Relaxed structures: Ti2AlN on GaP(001)

The contact is strained to fit the semiconductor's face, in one or more orientations, and the learned potential PET-MAD chose the terminations. DFT then relaxed each cell, with the semiconductor's middle held.

A periodic cell with two interfaces (Al18Ga40N27P45Ti55), relaxed in r2SCAN:
185
Lattice="3.8537 3.8537 0 -11.5612 7.7075 0 2.4533 -4.0639 41.0565" pbc="T T T"
P 0 1.927 0.681
P -7.708 5.781 0.681
P -3.854 5.781 0.681
P 0 5.781 0.681
P -7.708 9.634 0.681
Ga -1.927 1.927 2.044
Ga 1.927 1.927 2.044
Ga -5.781 5.781 2.044
Ga -1.927 5.781 2.044
Ga -5.781 9.634 2.044
P -5.781 3.854 3.406
P -1.927 3.854 3.406
P 1.927 3.854 3.406
P -9.634 7.707 3.406
P -5.781 7.707 3.406
Ga 0 0 4.769
Ga -3.854 3.854 4.769
Ga 0 3.854 4.769
Ga -7.707 7.707 4.769
Ga -3.854 7.707 4.769
P 0.011 1.924 6.145
P -7.711 5.783 6.129
P -3.847 5.78 6.128
P 0.001 5.775 6.128
P -7.727 9.638 6.135
Ga -1.927 1.92 7.485
Ga 1.928 1.92 7.542
Ga -5.776 5.785 7.48
Ga -1.921 5.764 7.496
Ga -5.797 9.648 7.474
P -5.769 3.852 8.828
P -5.797 7.729 8.824
P -1.945 3.83 8.863
P 1.925 3.876 8.883
P -9.629 7.673 8.898
Ga -3.863 7.719 10.139
Ga -3.872 3.868 10.242
Ga -0.023 3.87 10.212
Ga -7.679 7.65 10.243
Ga -0.002 -0.016 10.261
P 0.186 1.968 11.603
P -7.285 5.691 11.583
P -0.319 5.771 11.599
P -3.822 5.866 11.559
P -7.847 9.577 11.591
Ti -1.014 0.933 13.449
Ti 1.976 1.766 13.411
Ti -0.179 3.917 13.379
Ti -5.368 5.255 13.368
Ti -2.233 6.006 13.408
Ti -7.5 7.427 13.371
Ti -4.423 8.192 13.386
Ti -3.151 3.086 13.463
Ti -10.391 6.489 13.466
N 0.679 0.481 14.531
N -1.445 2.616 14.524
N 1.539 3.475 14.494
N -6.603 3.894 14.47
N -3.588 4.776 14.527
N -8.704 6.049 14.533
N -5.751 6.915 14.464
N -0.551 5.633 14.597
N -7.842 9.074 14.593
Ti 0.27 2.203 15.638
Ti -4.892 3.505 15.637
Ti -7.009 5.627 15.616
Ti -4.018 6.469 15.621
Ti 2.41 0.058 15.662
Ti -2.72 1.327 15.663
Ti 3.248 3.049 15.663
Ti -1.861 4.336 15.654
Ti -6.138 8.595 15.651
Al -2.287 6.074 17.848
Al 1.149 -1.218 17.858
Al -0.989 0.939 17.87
Al 1.999 1.788 17.862
Al -3.148 3.083 17.855
Al -0.141 3.932 17.86
Al -5.281 5.227 17.85
Al -7.414 7.353 17.854
Al -4.41 8.215 17.852
Ti 2.407 0.048 20.063
Ti -2.735 1.337 20.063
Ti 0.266 2.194 20.069
Ti 3.264 3.046 20.064
Ti -4.879 3.479 20.058
Ti -1.881 4.336 20.06
Ti -7.016 5.619 20.065
Ti -4.021 6.477 20.062
Ti -6.158 8.614 20.064
N 0.698 0.48 21.191
N 3.697 1.336 21.192
N -4.447 1.77 21.187
N -1.446 2.627 21.188
N 1.554 3.481 21.194
N -6.587 3.912 21.189
N -3.591 4.769 21.19
N -8.721 6.049 21.195
N -5.726 6.909 21.192
Ti 1.132 -1.229 22.321
Ti -1.011 0.915 22.315
Ti 1.99 1.767 22.316
Ti -3.157 3.06 22.312
Ti -0.158 3.916 22.318
Ti -8.293 4.341 22.326
Ti -5.298 5.2 22.318
Ti -2.301 6.059 22.314
Ti -7.433 7.337 22.325
Al -0.6 -0.841 24.52
Al 2.393 0.016 24.539
Al -2.747 1.345 24.504
Al 0.269 2.167 24.508
Al -4.914 3.47 24.524
Al -1.909 4.342 24.511
Al -7.03 5.599 24.545
Al -4.052 6.447 24.536
Al -6.185 8.594 24.543
Ti -0.985 0.916 26.69
Ti -3.184 3.087 26.7
Ti -0.157 3.909 26.669
Ti -2.306 6.07 26.743
Ti 1.103 -1.224 26.768
Ti 2.007 1.763 26.755
Ti -8.285 4.322 26.756
Ti -5.313 5.19 26.78
Ti -7.446 7.318 26.769
N -4.45 1.776 27.804
N -1.426 2.639 27.769
N 1.549 3.494 27.777
N -8.744 6.025 27.828
N 0.7 0.479 27.879
N 3.687 1.355 27.925
N -6.586 3.923 27.911
N -3.579 4.779 27.901
N -5.725 6.883 27.898
Ti -2.747 1.356 28.837
Ti 5.407 0.884 28.943
Ti 0.245 2.199 28.944
Ti -1.82 4.287 28.927
Ti -0.709 -0.685 29.034
Ti 2.403 0.056 29.016
Ti -4.879 3.497 29.048
Ti -3.997 6.449 29.001
Ti -7.066 5.62 29.053
P 2.488 -1.751 30.819
P -1.18 1.278 30.803
P -5.262 5.371 30.836
P -5.386 1.78 30.907
P 2.18 1.782 30.856
Ga -3.231 2.907 31.143
Ti 0.483 3.916 31.132
Ga 0.476 -2.128 32.053
Ga -7.193 5.655 32.193
Ga -3.398 5.773 32.329
Ga 0.479 1.591 32.525
P -3.32 3.705 33.439
P 4.386 -0.14 33.523
P 0.503 3.696 33.6
P -7.232 3.802 33.626
P 0.504 -0.363 33.65
Ga 2.48 -0.219 34.93
Ga -5.231 3.64 34.876
Ga -1.435 3.644 34.891
Ga -5.294 7.519 34.949
Ga -1.451 -0.219 34.958
P 2.453 -2.137 36.288
P -5.254 1.717 36.288
P -1.4 1.717 36.288
P 2.453 1.717 36.288
P -5.254 5.57 36.288
Ga 0.526 -2.137 37.65
Ga -3.327 1.717 37.65
Ga 0.526 1.717 37.65
Ga -7.181 5.57 37.65
Ga -3.327 5.57 37.65
P 0.526 -0.21 39.013
P 4.38 -0.21 39.013
P -7.181 3.644 39.013
P -3.327 3.644 39.013
P 0.526 3.644 39.013
Ga -1.4 -0.21 40.375
Ga 2.453 -0.21 40.375
Ga -5.254 3.644 40.375
Ga -1.4 3.644 40.375
Ga -5.254 7.497 40.375

A periodic cell with two interfaces (Al30Ga64N45P74Ti92), relaxed in r2SCAN:
305
Lattice="7.7075 7.7075 0 -7.7075 7.7075 0 1.3706 -3.0596 41.4924" pbc="T T T"
P 0 1.927 0.681
P -3.854 5.781 0.681
P 0 5.781 0.681
P 3.854 5.781 0.681
P -3.854 9.634 0.681
P 0 9.634 0.681
P 3.854 9.634 0.681
P 0 13.488 0.681
Ga -1.927 1.927 2.044
Ga 1.927 1.927 2.044
Ga -5.781 5.781 2.044
Ga -1.927 5.781 2.044
Ga 1.927 5.781 2.044
Ga 5.781 5.781 2.044
Ga -1.927 9.634 2.044
Ga 1.927 9.634 2.044
P -1.927 3.854 3.406
P 1.927 3.854 3.406
P -5.781 7.707 3.406
P -1.927 7.707 3.406
P 1.927 7.707 3.406
P 5.781 7.707 3.406
P -1.927 11.561 3.406
P 1.927 11.561 3.406
Ga 0 0 4.769
Ga -3.854 3.854 4.769
Ga 0 3.854 4.769
Ga 3.854 3.854 4.769
Ga -3.854 7.707 4.769
Ga 0 7.708 4.769
Ga 3.854 7.707 4.769
Ga 0 11.561 4.769
P -0.009 1.93 6.126
P -3.856 5.796 6.148
P 0.003 5.79 6.096
P 3.88 5.773 6.131
P -3.839 9.619 6.143
P -0.014 9.622 6.128
P 3.862 9.64 6.134
P -0.017 13.483 6.141
Ga 1.928 5.83 7.437
Ga -1.921 1.946 7.519
Ga 1.923 1.937 7.471
Ga -5.804 5.811 7.503
Ga -1.894 5.785 7.477
Ga -1.918 9.563 7.535
Ga 1.918 9.616 7.471
Ga 5.783 5.73 7.552
P 1.84 3.908 8.745
P 1.811 11.548 8.796
P -1.975 3.902 8.876
P -1.782 7.636 8.916
P 2.036 7.709 8.854
P 5.819 7.705 8.856
P -5.841 7.754 8.898
P -1.989 11.467 8.94
Ga -3.992 3.755 10.133
Ga -3.843 7.53 10.078
Ga -0.025 3.892 10.227
Ga 3.696 4.024 10.153
Ga -0.062 0.043 10.342
Ga 3.955 7.755 10.28
Ga -0.045 11.48 10.303
Ga 0.239 7.668 10.363
P -4.446 5.655 11.543
P 0.825 5.683 11.644
P 4.185 5.808 11.636
P 0.73 9.659 11.646
P -0.22 13.449 11.647
P -0.377 2.025 11.677
P 4.064 9.696 11.657
P 2.785 2.592 11.798
P -2.139 5.868 11.83
P -3.128 8.813 11.868
Ti -0.383 -0.031 13.436
Ti 2.58 5.016 13.401
Ti 4.101 7.652 13.429
Ti -2.027 2.406 13.488
Ti 5.74 5.098 13.46
Ti 0.972 7.615 13.466
Ti -5.018 7.684 13.525
Ti 2.526 10.117 13.516
Ti 1.164 12.781 13.525
Ti 1.123 2.422 13.576
Ti -0.562 5.025 13.582
Ti -0.552 10.165 13.598
Ti -3.516 5.017 13.701
Ti -2.041 7.599 13.669
Ti -3.481 10.223 13.751
N -6.614 6.768 14.641
N 2.579 6.766 14.567
N 5.705 6.792 14.566
N -0.468 1.587 14.72
N 1.061 4.172 14.659
N 4.163 4.246 14.699
N -0.464 6.722 14.72
N 1.023 9.306 14.724
N 4.128 9.29 14.698
N -0.427 11.92 14.65
N 2.619 11.854 14.7
N 2.657 1.617 14.777
N -2.023 4.127 14.752
N -3.555 6.76 14.759
N -2 9.327 14.84
Ti 1.091 0.745 15.844
Ti -0.473 3.315 15.836
Ti 1.093 5.894 15.798
Ti 4.147 5.941 15.764
Ti 7.244 5.931 15.776
Ti 2.589 8.433 15.815
Ti 5.695 8.44 15.806
Ti 1.072 11.043 15.836
Ti -3.574 3.281 15.854
Ti 2.603 3.375 15.857
Ti -5.112 5.903 15.858
Ti -2.002 5.877 15.916
Ti -0.462 8.45 15.896
Ti -3.549 8.466 15.944
Ti -1.976 11.108 15.88
Al -0.47 -0.061 18.057
Al -2.011 2.496 18.064
Al 1.078 2.505 18.068
Al 4.16 2.543 18.084
Al -3.574 5.062 18.086
Al -0.432 5.063 18.075
Al 2.631 5.107 18.054
Al 5.693 5.128 18.053
Al -5.113 7.633 18.091
Al -1.991 7.636 18.105
Al 1.087 7.627 18.075
Al 4.15 7.651 18.053
Al -0.455 10.222 18.078
Al 2.598 10.192 18.064
Al 1.045 12.788 18.061
Ti 1.072 0.755 20.295
Ti -3.554 3.316 20.29
Ti -0.469 3.319 20.293
Ti 2.615 3.327 20.289
Ti -5.095 5.892 20.297
Ti -2.009 5.886 20.294
Ti 1.076 5.89 20.298
Ti 4.157 5.894 20.291
Ti 7.24 5.895 20.293
Ti -3.55 8.463 20.282
Ti -0.463 8.461 20.293
Ti 2.617 8.458 20.292
Ti 5.698 8.46 20.288
Ti -2.007 11.038 20.285
Ti 1.075 11.032 20.288
N 1.072 -0.954 21.446
N -0.469 1.612 21.444
N 2.616 1.616 21.442
N -2.009 4.176 21.445
N 1.074 4.178 21.445
N 4.158 4.184 21.443
N -0.468 6.747 21.445
N 2.617 6.748 21.446
N -3.551 6.751 21.441
N 5.699 6.753 21.442
N -2.008 9.324 21.44
N 1.076 9.32 21.443
N 4.157 9.317 21.444
N -0.467 11.893 21.44
N 2.615 11.89 21.445
Ti -0.468 -0.096 22.596
Ti -2.008 2.467 22.596
Ti 1.074 2.468 22.597
Ti 4.158 2.473 22.591
Ti -3.547 5.04 22.595
Ti -0.465 5.035 22.598
Ti 2.616 5.035 22.598
Ti 5.698 5.043 22.596
Ti -5.091 7.614 22.59
Ti -2.012 7.61 22.591
Ti 1.076 7.607 22.595
Ti 4.159 7.607 22.591
Ti -0.467 10.183 22.586
Ti 2.616 10.179 22.59
Ti 1.072 12.752 22.596
Al 1.069 0.711 24.838
Al -3.539 3.278 24.812
Al -0.461 3.253 24.83
Al 2.601 3.271 24.828
Al 5.692 3.293 24.809
Al 1.076 5.842 24.809
Al -5.079 5.884 24.809
Al -1.999 5.851 24.807
Al 4.141 5.858 24.815
Al 7.227 5.888 24.818
Al -3.564 8.432 24.817
Al -0.463 8.441 24.792
Al 2.621 8.432 24.804
Al 5.695 8.419 24.828
Al 1.087 11.003 24.802
Ti -3.56 5.028 27.01
Ti -0.456 4.986 27.018
Ti 2.615 5.012 27.037
Ti 5.69 5.069 27.036
Ti -1.999 7.617 27.008
Ti 1.061 7.611 27.001
Ti -0.458 10.172 27.015
Ti 2.628 10.168 27.029
Ti 1.079 12.797 27.016
Ti -0.48 -0.075 27.097
Ti 2.632 -0.09 27.081
Ti -2.015 2.441 27.073
Ti 1.069 2.433 27.109
Ti 4.162 2.46 27.056
Ti 4.127 7.615 27.058
N -5.114 4.218 28.136
N -0.456 6.76 28.143
N 1.065 9.326 28.144
N -0.45 11.951 28.117
N 1.077 -0.941 28.187
N -2.039 4.124 28.159
N 1.088 4.126 28.205
N 4.192 4.193 28.198
N -3.532 6.756 28.175
N 2.569 6.754 28.168
N 5.659 6.768 28.185
N -1.967 9.334 28.177
N 4.1 9.317 28.236
N -0.48 1.597 28.314
N 2.674 1.619 28.263
Ti -2.015 5.844 29.179
Ti 1.053 11.116 29.218
Ti 5.769 3.372 29.25
Ti 1.043 5.847 29.256
Ti 1.168 0.766 29.437
Ti -0.493 3.31 29.424
Ti 2.691 3.335 29.374
Ti -3.636 3.395 29.357
Ti -5.073 5.894 29.409
Ti 4.086 5.92 29.359
Ti 7.218 5.932 29.38
Ti -0.457 8.442 29.387
Ti -3.412 8.462 29.403
Ti 2.467 8.477 29.378
Ti 5.59 8.485 29.389
P -1.901 7.169 31.144
P 0.968 -0.904 31.186
P -2.307 2.499 31.224
P 1.233 2.595 31.214
P 4.766 2.588 31.21
P 5.398 6.748 31.228
P 1.725 6.783 31.284
P 1.302 9.944 31.28
Ti -2.962 4.922 31.704
Ga -4.422 7.338 31.686
Ti -5.886 4.635 31.78
Ga -0.774 10.324 32.428
Ga 3.365 10.239 32.545
Ga -0.518 2.767 32.704
Ga 3.067 2.802 32.748
Ga 3.539 6.569 32.67
Ga -0.198 6.768 32.686
Ga 7.058 6.573 32.821
P 3.235 0.747 33.873
P 7.174 4.542 33.935
P -4.381 4.651 33.872
P -0.549 4.752 33.952
P 3.365 8.471 34.044
P -0.56 0.839 34.073
P 3.304 4.697 34.053
P -0.558 8.593 34.085
Ga 1.401 0.778 35.349
Ga -2.491 4.655 35.338
Ga -2.545 8.486 35.316
Ga 1.405 12.344 35.332
Ga 5.249 4.626 35.377
Ga 1.367 4.666 35.386
Ga 1.393 8.526 35.374
Ga 5.241 8.516 35.412
P 1.371 -1.133 36.724
P -2.483 2.721 36.724
P 1.371 2.721 36.724
P 5.224 2.721 36.724
P -2.483 6.575 36.724
P 1.371 6.575 36.724
P 5.224 6.575 36.724
P 1.371 10.428 36.724
Ga -0.556 2.721 38.086
Ga 3.298 2.721 38.086
Ga -4.41 6.575 38.086
Ga -0.556 6.575 38.086
Ga 3.298 6.575 38.086
Ga 7.151 6.575 38.086
Ga -0.556 10.428 38.086
Ga 3.298 10.428 38.086
P -0.556 0.794 39.449
P 3.298 0.794 39.449
P -4.41 4.648 39.449
P -0.556 4.648 39.449
P 3.298 4.648 39.449
P 7.151 4.648 39.449
P -0.556 8.502 39.449
P 3.298 8.502 39.449
Ga 1.371 0.794 40.811
Ga -2.483 4.648 40.811
Ga 1.371 4.648 40.811
Ga 5.224 4.648 40.811
Ga -2.483 8.502 40.811
Ga 1.371 8.502 40.811
Ga 5.224 8.502 40.811
Ga 1.371 12.355 40.811

A periodic cell with two interfaces (Al36Ga48N48P57Ti97), relaxed in r2SCAN:
286
Lattice="3.8537 7.7075 0 -7.7075 7.7075 0 1.6928 -5.393 48.7616" pbc="T T T"
P 0 1.927 0.681
P -3.854 5.781 0.681
P 0 5.781 0.681
P -3.854 9.634 0.681
P 0 9.634 0.681
P -3.854 13.488 0.681
Ga -1.927 1.927 2.044
Ga -5.781 5.781 2.044
Ga -1.927 5.781 2.044
Ga 1.927 5.781 2.044
Ga -5.781 9.634 2.044
Ga -1.927 9.634 2.044
P -1.927 3.854 3.406
P 1.927 3.854 3.406
P -5.781 7.707 3.406
P -1.927 7.707 3.406
P 1.927 7.707 3.406
P -1.927 11.561 3.406
Ga 0 0 4.769
Ga -3.854 3.854 4.769
Ga 0 3.854 4.769
Ga -3.854 7.708 4.769
Ga 0 7.708 4.769
Ga -3.854 11.561 4.769
P -3.83 5.781 6.121
P 0.005 5.785 6.149
P -3.852 9.641 6.12
P 0.026 9.623 6.123
P -3.864 13.505 6.107
P 0.011 1.929 6.153
Ga -5.78 5.842 7.424
Ga -1.911 9.628 7.449
Ga -1.92 1.854 7.524
Ga -1.923 5.761 7.524
Ga 1.945 5.847 7.506
Ga -5.755 9.683 7.515
P -1.973 11.61 8.723
P -5.704 7.728 8.828
P -1.899 7.729 8.846
P -1.992 3.785 8.876
P 1.929 3.939 8.866
P 1.985 7.689 8.979
Ga -3.991 3.945 10.148
Ga -0.037 3.799 10.175
Ga -3.803 7.769 10.236
Ga -3.813 11.637 10.19
Ga 0.187 0.013 10.317
Ga -0.034 7.77 10.315
P 0.556 2.003 11.623
P -0.422 5.707 11.621
P -3.594 5.813 11.604
P -3.925 9.725 11.598
P -0.807 9.867 11.622
P -2.989 13.453 11.624
P -2.372 1.602 11.841
P 1.95 5.917 11.82
Ti 0.871 -0.047 13.454
Ti 2.194 2.433 13.497
Ti -5.173 5.091 13.453
Ti -2.208 5.114 13.521
Ti -3.855 7.679 13.458
Ti -0.913 7.699 13.456
Ti -0.739 2.456 13.64
Ti 3.464 5.054 13.617
Ti -2.527 10.16 13.552
Ti -3.515 2.505 13.749
Ti 0.644 5.048 13.703
Ti 1.899 7.637 13.689
N -5.284 6.787 14.625
N -3.662 4.247 14.742
N -2.374 6.804 14.664
N -3.985 9.326 14.726
N -2.703 11.896 14.711
N 0.811 1.611 14.771
N -0.794 4.191 14.789
N 2.105 4.154 14.791
N 3.405 6.748 14.767
N 0.492 6.772 14.796
N -1.091 9.334 14.822
N -2.066 1.639 14.916
Ti -6.654 5.912 15.884
Ti -3.791 5.939 15.853
Ti -0.92 5.922 15.938
Ti -5.401 8.456 15.878
Ti -2.506 8.466 15.905
Ti -4.105 11.029 15.907
Ti -1.224 11.089 15.921
Ti -0.57 0.75 15.982
Ti 0.708 3.312 15.965
Ti -2.174 3.378 16.003
Ti 1.998 5.896 15.989
Ti 0.367 8.463 16.006
Al 0.881 -0.135 18.183
Al -0.736 2.437 18.209
Al 2.158 2.43 18.179
Al -3.645 2.467 18.204
Al -5.23 5.038 18.172
Al 0.523 5.012 18.198
Al 3.451 5.001 18.184
Al -2.368 5.06 18.189
Al -3.959 7.592 18.168
Al -1.082 7.59 18.201
Al 1.831 7.579 18.214
Al -2.666 10.16 18.175
Ti -0.567 0.766 20.439
Ti -2.176 3.344 20.43
Ti 0.719 3.336 20.435
Ti -6.67 5.905 20.435
Ti -3.785 5.914 20.436
Ti -0.893 5.912 20.441
Ti 2.002 5.904 20.436
Ti -5.385 8.475 20.437
Ti -2.5 8.483 20.436
Ti 0.394 8.481 20.433
Ti -4.101 11.043 20.435
Ti -1.214 11.051 20.434
N -0.453 -0.938 21.621
N -2.059 1.636 21.621
N 0.833 1.632 21.622
N -3.665 4.205 21.619
N -0.774 4.203 21.619
N 2.117 4.201 21.623
N -5.271 6.772 21.623
N -2.382 6.775 21.62
N 0.511 6.773 21.62
N -3.986 9.342 21.623
N -1.097 9.344 21.621
N -2.702 11.91 21.622
Ti 0.947 -0.073 22.807
Ti -3.55 2.501 22.805
Ti -0.659 2.5 22.804
Ti 2.232 2.496 22.809
Ti -5.154 5.067 22.808
Ti -2.265 5.068 22.808
Ti 0.625 5.067 22.806
Ti 3.517 5.065 22.806
Ti -3.869 7.637 22.808
Ti -0.98 7.638 22.805
Ti 1.911 7.636 22.805
Ti -2.586 10.206 22.809
Al 1.119 -1.749 25.054
Al -0.486 0.822 25.052
Al 2.405 0.82 25.054
Al -4.982 3.392 25.053
Al -2.093 3.392 25.051
Al 0.798 3.391 25.053
Al 3.688 3.39 25.054
Al -3.698 5.959 25.053
Al -0.807 5.961 25.053
Al 2.084 5.96 25.053
Al -2.412 8.53 25.054
Al 0.478 8.53 25.052
Ti -1.94 -0.069 27.299
Ti 0.949 -0.069 27.299
Ti -3.547 2.502 27.299
Ti -0.657 2.502 27.299
Ti 2.234 2.501 27.3
Ti -5.152 5.07 27.3
Ti -2.262 5.071 27.299
Ti 0.628 5.072 27.3
Ti 3.519 5.071 27.301
Ti -3.868 7.639 27.301
Ti -0.975 7.639 27.299
Ti -2.582 10.209 27.3
N -0.45 -0.932 28.486
N -2.056 1.639 28.485
N 0.834 1.637 28.485
N -3.662 4.208 28.484
N -0.772 4.209 28.485
N 2.12 4.207 28.485
N -5.268 6.778 28.485
N -2.377 6.777 28.486
N 0.514 6.776 28.487
N -3.984 9.345 28.485
N -1.092 9.347 28.485
N -2.698 11.915 28.486
Ti 1.042 -1.794 29.674
Ti -0.568 0.774 29.672
Ti 2.323 0.777 29.673
Ti -5.062 3.346 29.672
Ti -2.172 3.346 29.67
Ti 0.719 3.345 29.668
Ti 3.61 3.344 29.67
Ti -3.778 5.916 29.671
Ti -0.886 5.916 29.672
Ti 2.005 5.912 29.676
Ti -2.493 8.486 29.67
Ti 0.397 8.485 29.669
Al -2.031 -0.115 31.922
Al 0.871 -0.121 31.919
Al -3.631 2.454 31.916
Al -0.737 2.453 31.91
Al 2.157 2.462 31.923
Al -5.224 5.02 31.919
Al -2.345 5.032 31.911
Al 0.546 5.016 31.915
Al 3.45 5.01 31.921
Al -3.939 7.602 31.92
Al -1.065 7.61 31.922
Al -2.668 10.166 31.927
Ti -2.184 3.35 34.15
Ti -0.889 5.936 34.146
Ti 1.037 -1.818 34.165
Ti -0.574 0.787 34.151
Ti 2.339 0.787 34.171
Ti -5.071 3.341 34.173
Ti 0.713 3.331 34.178
Ti 3.613 3.337 34.204
Ti -3.774 5.936 34.163
Ti 2.008 5.888 34.157
Ti -2.489 8.497 34.207
Ti 0.384 8.491 34.191
N -0.445 -0.982 35.304
N 2.441 -0.921 35.335
N -2.048 1.635 35.329
N 0.821 1.635 35.349
N -3.692 4.213 35.316
N -0.777 4.194 35.326
N 2.136 4.201 35.337
N -2.362 6.82 35.349
N 0.536 6.774 35.328
N 1.159 -3.489 35.37
N 3.729 1.632 35.41
N -1.08 9.361 35.405
Ti 0.934 -0.084 36.434
Ti -2.27 5.1 36.414
Ti -1.871 -0.13 36.498
Ti -5.16 5.094 36.511
Ti 0.644 5.08 36.482
Ti -3.47 2.515 36.56
Ti -0.703 2.476 36.582
Ti 2.202 2.485 36.553
Ti -0.924 7.637 36.636
Ti -3.865 7.653 36.591
Ti -2.546 10.208 36.577
Ti 3.496 5.034 36.695
P -0.986 5.764 38.226
P 2.028 0.699 38.358
P -2.805 0.955 38.362
P 1.64 -3.552 38.508
P -2.161 3.782 38.538
P 1.754 3.926 38.481
P -2.373 8.635 38.467
Ga -0.087 -0.576 38.754
Ti 1.133 6.229 39.045
Ga -4.125 4.161 39.875
Ga 3.621 0.368 39.969
Ga 3.643 4.122 39.968
Ga -0.583 8.232 40.014
Ga -0.193 3.952 40.065
P -0.254 -1.504 41.063
P -0.243 2.001 41.228
P -4.067 6.114 41.216
P -0.191 6.141 41.306
P 3.577 2.257 41.355
P -4.136 2.357 41.393
Ga 1.673 -1.525 42.576
Ga -2.093 2.306 42.62
Ga 1.589 2.307 42.636
Ga -2.18 6.157 42.64
Ga 1.739 6.195 42.636
Ga -2.21 10.033 42.689
P 1.693 -3.466 43.993
P -2.161 0.388 43.993
P 1.693 0.388 43.993
P -2.161 4.241 43.993
P 1.693 4.241 43.993
P -2.161 8.095 43.993
Ga -0.234 0.388 45.355
Ga 3.62 0.388 45.355
Ga -4.088 4.241 45.355
Ga -0.234 4.241 45.355
Ga 3.62 4.241 45.355
Ga -0.234 8.095 45.355
P -0.234 -1.539 46.718
P -4.088 2.314 46.718
P -0.234 2.314 46.718
P 3.62 2.315 46.718
P -4.088 6.168 46.718
P -0.234 6.168 46.718
Ga 1.693 -1.539 48.08
Ga -2.161 2.315 48.08
Ga 1.693 2.314 48.08
Ga -2.161 6.168 48.08
Ga 1.693 6.168 48.08
Ga -2.161 10.022 48.08
